Relaxed structures: amorphous Fe65Nb20B15

A learned potential made each cell by melting and quenching, and DFT then relaxed it at 0 K.

A cell of the glass, with its volume free (B15Fe63Nb19), relaxed in r2SCAN:
97
Lattice="10.5351 0 0 0 10.5351 0 0 0 10.5351" pbc="T T T"
Fe 4.932 6.328 0.024
Fe 8.95 9.671 0.06
Nb 9.452 3.749 0.201
Fe 3.066 1.69 0.41
Fe 8.032 1.845 0.542
Nb 2.5 5.762 0.559
Nb 9.678 6.814 0.626
Fe 1.547 3.395 0.737
Fe 0.172 1.223 0.794
Fe 1.968 10.029 0.76
Nb 5.525 1.983 0.92
Nb 6.812 5.066 0.923
Fe 6.311 10.015 1.066
B 3.72 3.617 1.484
Nb 3.933 8.272 1.509
Fe 1.257 7.747 1.651
Fe 0.529 5.179 1.978
Fe 10.353 9.458 1.96
B 5.843 7.014 2.073
Fe 3.866 0.144 2.264
Fe 4.43 5.536 2.256
Nb 8.182 0.298 2.459
Nb 7.985 7.782 2.536
B 3.764 2.184 2.591
Fe 8.891 5.232 2.733
Fe 10.285 2.936 2.843
Fe 1.767 1.391 2.859
Nb 7.595 3.069 2.874
Fe 5.189 3.558 3.092
Fe 2.372 3.866 3.119
B 10.333 6.927 3.13
Fe 5.946 9.046 3.164
Nb 2.364 6.608 3.439
Fe 1.811 9.413 3.366
Fe 6.606 5.545 3.781
B 3.945 9.232 3.795
Fe 10.204 0.739 3.909
Nb 5.608 1.053 4.025
Fe 4.767 7.235 4.194
Fe 9.723 8.976 4.203
Nb 0.375 4.95 4.621
Fe 4.154 4.958 4.711
Fe 3.617 2.607 4.77
Fe 8.912 6.67 4.764
Fe 7.65 9.988 4.803
Fe 3.132 0.348 4.902
Fe 8.262 1.8 4.91
Fe 8.637 4.181 5.032
Fe 0.691 7.522 5.154
Fe 6.83 7.711 5.243
Fe 0.694 2.36 5.357
Fe 2.904 8.443 5.425
B 2.33 3.944 5.523
Fe 5.164 9.478 5.625
B 7.402 5.659 5.814
B 5.671 5.853 5.841
Nb 6.303 3.435 5.86
Nb 0.973 10.112 6.046
Fe 2.477 6.084 6.064
B 4.503 1.453 6.285
Fe 9.328 8.477 6.535
Fe 9.174 0.465 6.556
B 7.184 9.213 6.598
Fe 6.361 0.664 6.85
Fe 2.448 1.911 6.939
Fe 4.441 7.198 6.87
Fe 9.646 5.906 6.971
Fe 1.254 4.407 7.239
Nb 9.327 3.179 7.292
Nb 3.994 3.995 7.278
B 7.611 4.845 7.351
Fe 7.454 7.153 7.453
Fe 1.203 7.631 7.493
Nb 3.498 9.942 7.511
B 0.363 1.303 7.589
B 7.855 1.39 7.896
Fe 5.785 8.892 8.102
Fe 8.13 9.658 8.344
Fe 4.561 1.611 8.545
Fe 5.745 5.728 8.452
Fe 2.951 6.078 8.532
Fe 0.106 9.761 8.536
Fe 9.521 7.658 8.833
Nb 6.837 3.205 8.926
Fe 1.909 0.693 9.048
B 2.868 2.65 9.006
Fe 0.753 2.79 9.102
Fe 9.374 1.261 9.2
B 2.235 4.25 9.193
Fe 0.389 5.481 9.172
Fe 8.309 5.533 9.185
Fe 3.883 8.043 9.314
Fe 6.677 0.483 9.489
Fe 1.413 8.013 9.852
Fe 4.273 3.966 10
Fe 4.335 10.261 10.183
Nb 6.889 7.915 10.257

A cell of the glass, with its volume free (B15Fe67Nb21), relaxed in r2SCAN:
103
Lattice="10.8026 0 0 0 10.8026 0 0 0 10.8026" pbc="T T T"
Fe 7.982 1.761 0.238
Nb 1.159 6.972 0.336
Fe 6.243 3.803 0.356
Fe 7.376 9.98 0.808
Nb 2.892 0.1 0.91
B 0.141 3.38 0.884
Fe 0.373 9.578 1.002
Fe 2.041 2.788 1.215
Nb 3.708 5.203 1.17
Fe 3.921 7.927 1.203
Fe 0.033 1.252 1.266
B 6.645 0.899 1.411
Fe 4.272 2.501 1.639
Nb 8.819 3.718 1.654
Nb 6.403 7.8 1.672
Fe 9.115 6.36 1.905
Fe 0.705 5.012 2.04
Fe 6.829 5.388 2.071
Fe 8.869 8.77 2.398
Fe 6.573 2.515 2.494
Fe 2.398 9.079 2.52
B 5.222 4.079 2.572
Nb 5.11 10.684 2.639
Nb 8.638 0.565 2.66
Fe 0.259 7.747 2.75
Fe 2.403 6.654 2.907
Fe 0.212 2.902 3.111
Fe 2.379 1.382 3.157
Fe 2.781 4.078 3.288
Fe 0.648 10.472 3.255
Fe 4.782 5.88 3.586
B 9.406 7.146 3.841
Fe 4.31 8.134 3.794
Fe 6.945 9.485 3.932
Fe 9.568 5.097 4.005
B 6.697 1.184 4.084
Fe 7.402 6.987 4.053
Fe 6.616 4.428 4.198
Nb 4.659 2.393 4.341
Fe 8.368 2.76 4.275
B 0.878 4.606 4.272
Fe 10.263 1.192 4.635
B 0.097 6.972 4.79
Fe 1.702 8.436 4.801
Nb 9.726 9.196 4.847
Nb 3.283 10.534 5.004
Fe 8.033 0.452 5.421
Nb 2.042 2.812 5.441
Nb 2.596 6.046 5.357
B 5.234 9.039 5.416
Fe 10.322 3.377 5.51
Fe 5.7 0.23 5.705
Fe 0.884 10.573 5.84
Fe 4.713 4.415 5.868
B 3.714 8.191 5.872
Fe 7.859 4.708 6.127
Nb 5.67 6.743 6.07
Fe 8.985 6.88 6.064
Fe 6.73 2.496 6.188
Fe 0.183 5.364 6.227
B 9.75 0.138 6.472
B 0.282 1.635 6.525
Nb 7.29 8.968 6.536
Fe 0.566 7.627 6.793
Fe 9.061 2.165 6.957
B 4.074 10.797 7.134
Fe 2.16 1.173 7.513
Nb 4.511 2.198 7.492
Nb 2.212 9.371 7.538
Fe 3.454 6.896 7.649
Fe 2.979 4.182 7.685
Fe 4.907 8.886 7.765
Fe 9.578 9.039 7.764
Fe 8.294 0.247 8.032
Fe 0.692 3.057 8.029
Fe 5.956 0.171 8.197
Fe 10.683 0.526 8.231
Nb 9.229 4.523 8.187
Fe 7.71 6.836 8.193
Nb 6.085 4.554 8.299
Fe 1.147 5.468 8.326
Fe 7.302 2.306 8.744
Fe 10.142 6.818 8.721
B 1.607 7.389 8.753
Fe 3.671 0.005 9.13
Fe 7.265 9.044 9.213
Fe 0.398 8.933 9.461
Nb 5.412 7.057 9.647
Fe 2.637 2.169 9.709
Fe 3.12 6.087 9.73
B 7.264 0.233 9.82
Fe 4.181 3.938 9.812
Fe 1.309 0.212 9.919
Fe 2.996 8.604 9.9
Fe 10.069 2.452 9.959
B 8.148 3.718 10.107
Fe 1.508 4.22 10.252
Fe 9.409 10.659 10.275
Nb 5.295 1.494 10.408
Fe 7.673 5.775 10.51
Fe 10.062 5.06 10.581
Fe 5.221 9.567 10.554
Nb 9.034 7.962 10.681

A cell of the glass, with its volume free (B15Fe63Nb19), relaxed in r2SCAN:
97
Lattice="10.5333 0 0 0 10.5333 0 0 0 10.5333" pbc="T T T"
Fe 2.384 1.895 0.437
B 8.866 6.24 0.407
Fe 7.104 9.669 0.449
Fe 6.352 1.993 0.561
Fe 6.758 6.301 0.562
Fe 1.635 7.602 0.621
Fe 5.203 4.286 1.049
Fe 9.092 8.354 1.029
Nb 7.949 4.047 1.201
B 10.346 6.623 1.215
Fe 3.751 8.796 1.333
B 4.277 1.842 1.418
B 3.248 0.28 1.493
Nb 8.558 0.961 1.464
Nb 0.305 2.656 1.575
Fe 4.154 6.401 1.603
Nb 0.75 10.266 1.744
Fe 1.617 5.565 2.004
Fe 3.066 3.644 2.07
Fe 5.301 0.068 2.308
Nb 6.508 8.2 2.368
Fe 9.997 4.884 2.525
Fe 8.524 6.658 2.581
B 2.63 7.533 2.581
Fe 6.258 5.528 2.835
Fe 0.447 7.579 2.961
Fe 2.698 1.511 3.067
Nb 5.656 2.815 3.117
B 4.397 4.842 3.11
Fe 8.969 9.563 3.107
B 8.077 4.808 3.449
Fe 2.719 9.635 3.363
Fe 8.846 2.802 3.565
Fe 0.313 1.244 3.819
Fe 7.163 0.999 3.931
Fe 1.118 3.564 3.863
B 0.728 5.605 3.979
Fe 2.8 5.769 4.018
Nb 4.57 7.652 4.223
B 2.133 7.816 4.19
Fe 3.621 3.337 4.596
Fe 6.816 9.229 4.674
Nb 4.522 0.341 4.778
Fe 7.165 6.396 4.83
Fe 8.987 7.903 4.756
Fe 9.558 5.063 4.928
Nb 0.704 9.555 4.97
Fe 5.135 5.016 5.094
Fe 8.977 0.329 5.184
Fe 7.384 3.98 5.191
Fe 0.643 7.005 5.463
Fe 9.889 2.6 5.708
B 7.853 2.025 5.769
Nb 2.104 1.963 5.948
Fe 5.711 2.442 5.853
Nb 1.707 4.791 6.105
Fe 2.762 7.838 6.091
Fe 6.747 0.284 6.403
Fe 6.868 7.822 6.632
Fe 4.869 9.04 6.63
Fe 2.615 10.101 6.699
Fe 4.517 6.553 6.919
Fe 0.295 0.583 7.142
Nb 8.889 9.062 7.059
Nb 9.457 6.236 7.176
Fe 6.63 5.547 7.347
Fe 7.895 3.472 7.405
Fe 0.793 8.437 7.405
Fe 4.535 0.874 7.468
Nb 4.267 3.844 7.465
Fe 8.628 1.178 7.762
Nb 10.401 3.569 7.873
B 5.672 7.739 8.279
Nb 2.058 6.347 8.432
Fe 2.504 1.244 8.544
Fe 6.371 1.852 8.499
Fe 6.631 9.76 8.529
B 1.405 10.05 8.518
Fe 3.51 8.746 8.685
Fe 2.186 3.572 8.761
Fe 8.368 5.174 9.228
Fe 7.675 7.526 9.175
Fe 4.905 5.963 9.325
B 1.239 8.512 9.344
Fe 6.392 4.027 9.436
Fe 10.116 7.246 9.487
Fe 0.366 1.608 9.555
Nb 9.705 9.867 9.603
B 7.64 0.716 9.73
Fe 8.637 2.594 9.738
Fe 4.269 2.889 9.905
Nb 4.687 0.279 10.115
Nb 0.228 4.825 10.338
B 3.496 7.154 10.277
Fe 5.414 8.133 10.292
Fe 2.131 10.048 10.374
Fe 2.928 5.04 10.522

A cell of the glass, with its volume free (B15Fe67Nb21), relaxed in r2SCAN:
103
Lattice="10.7924 0 0 0 10.7924 0 0 0 10.7924" pbc="T T T"
Fe 2.969 0.938 0.019
Fe 10.392 7.04 0.169
Fe 1.432 5.529 0.264
Fe 7.474 10.397 0.313
Fe 8.391 3.497 0.443
Fe 5.563 8.635 0.446
B 3.775 9.806 0.459
B 7.128 2.042 0.871
Nb 1.419 9.659 1.012
Nb 5.346 0.751 1.13
Nb 9.431 1.089 1.18
Nb 3.816 5.115 1.155
B 6.941 5.42 1.154
Nb 7.874 7.773 1.287
Fe 10.663 3.666 1.477
Fe 9.11 5.564 1.588
Fe 1.22 1.597 1.813
Fe 3.56 2.74 1.779
Fe 1.835 7.148 1.796
Fe 5.445 6.674 2.03
B 6.514 9.634 2.032
B 0.26 5.901 2.073
Fe 10.422 8.404 2.317
Fe 3.325 0.406 2.378
B 8.862 3.199 2.488
Nb 6.118 3.603 2.459
Nb 4.021 8.843 2.61
Fe 1.766 4.451 2.677
B 10.569 10.599 2.686
Fe 7.482 1.487 2.853
Fe 8.491 9.959 2.897
B 4.734 1.748 3.309
B 1.671 8.448 3.334
Fe 7.525 5.689 3.366
Fe 6.559 8.128 3.511
Fe 10.043 4.747 3.581
Fe 1.576 10.483 3.578
Fe 5.941 10.635 3.718
Fe 2.953 6.592 3.816
Nb 10.307 1.829 3.943
Fe 2.395 2.221 4.034
Fe 8.902 7.524 3.986
Fe 3.97 4.115 4.094
Fe 0.604 6.777 4.099
Fe 5.206 6.154 4.269
Fe 8.137 3.449 4.39
Fe 3.833 0.223 4.704
B 6.37 4.531 4.736
Nb 10.358 9.564 4.889
Fe 8.121 0.742 5.073
Fe 1.217 4.445 5.07
Nb 5.951 2.261 5.249
Fe 2.22 8.793 5.326
Fe 7.545 9.312 5.309
B 9.88 3.779 5.472
Nb 4.748 8.432 5.523
Fe 9.562 5.941 5.641
Fe 1.683 0.562 5.759
B 5.847 10.652 5.75
B 10.222 0.748 6.042
Nb 7.115 6.886 6.076
Fe 0.633 2.502 6.263
Nb 2.876 5.993 6.264
Fe 5.206 4.952 6.408
Nb 3.524 2.813 6.508
Fe 7.806 4.445 6.479
Fe 8.876 2.292 6.741
Fe 0.559 7.318 6.676
Fe 9.128 8.307 6.958
Nb 3.857 10.554 7.22
Fe 10.473 4.549 7.321
Fe 8.767 10.611 7.287
Fe 6.435 9.403 7.374
Fe 6.414 0.935 7.508
Fe 2.755 8.143 7.73
Nb 0.584 10.158 7.651
Fe 6.05 3.257 7.898
Fe 1.897 3.875 7.927
Fe 5.006 7.353 8.075
Fe 2.175 1.393 8.253
Fe 6.71 5.541 8.363
Fe 9.543 6.492 8.417
Fe 10.786 2.449 8.528
Fe 1.41 6.055 8.712
Fe 8.391 3.633 8.821
Nb 4.028 4.919 8.903
B 7.438 10.477 8.988
Fe 4.371 2.054 9.218
Nb 7.37 8.094 9.212
Fe 0.776 8.217 9.217
Fe 9.054 1.098 9.341
Fe 2.696 9.925 9.376
Fe 5.283 10.224 9.504
Fe 6.828 1.648 9.717
Fe 10.343 4.632 9.864
Fe 0.611 0.699 10.114
Nb 9.548 9.441 10.068
Fe 8.112 5.712 10.24
Fe 6.087 3.87 10.434
Fe 5.742 6.352 10.449
Nb 3.297 7.608 10.438
B 10.29 2.615 10.464
Nb 1.919 3.185 10.484
